Tetragonal Cs2Lu2Bi2S from first principles

The starting structure is a guess, made by putting other elements into another crystal's structure, and relaxing or resizing it with learned potentials.

How was it computed?
Structure relaxed by r2SCAN in the program VASP. Relaxed separately: PBEsol (VASP) and the machine-learned potential PET-OMat-S.

Computing times, on virtual CPUs of a shared Intel Xeon server
Method | k-points | One run
r2SCAN (VASP) | 8×8×8 | not given
r2SCAN (GPAW) | 8×8×8 | 26 min on 8 CPUs
PBEsol (VASP) | 8×8×8 | not given
SCAN+rVV10 (VASP) | 8×8×8 | not given
HSE06 (VASP) | 6×6×6 | not given
PET-OMat-S | n/a | under 1 s on 1 CPU
One run is the wall time to compute the 7-atom cell from scratch, at fixed geometry with those k-points, plus any analysis of its bands, orbitals and charges, which differs between methods. HSE06 (VASP) takes its exact exchange from every second k-point along each axis.

The formation energy's elemental references include the S8 molecule. The density of states is a broadened average over interpolated bands, and can be 20% or more from the value at the Fermi level itself. The k-mesh alone can make changes of about 3% in the density of states, so its trend here is hardly resolved.

Where are the atoms?
data_Cs2Lu2Bi2S
_symmetry_space_group_name_H-M 'I4/mmm'
_symmetry_Int_Tables_number 139
_cell_length_a 5.179
_cell_length_b 5.179
_cell_length_c 19.836
_cell_angle_alpha 90
_cell_angle_beta 90
_cell_angle_gamma 90
loop_
_atom_site_label
_atom_site_fract_x
_atom_site_fract_y
_atom_site_fract_z
S1 0 0 0
Cs1 0 0 0.1806
Lu1 0 0.5 0
Bi1 0 0 0.3976

What does the calculation predict?
Formation energy (eV/atom): r2SCAN gives −1.193, PBEsol gives −1.016, PET-OMat-S gives −0.984
Volume per atom (Å³): r2SCAN gives 38.01, PBEsol gives 36.39, PET-OMat-S gives 38.58
Bulk modulus (GPa): PET-OMat-S gives 24
Density of states at E_F (states/eV per atom): r2SCAN gives 0.24, PBEsol gives 0.29

It has no band gap in r2SCAN, and the states at the Fermi level are mainly Bi p. It has none in HSE06 either.

What is known of its stability?
At 0 K, PET-OMat-S finds no imaginary vibration in a supercell of 28 atoms.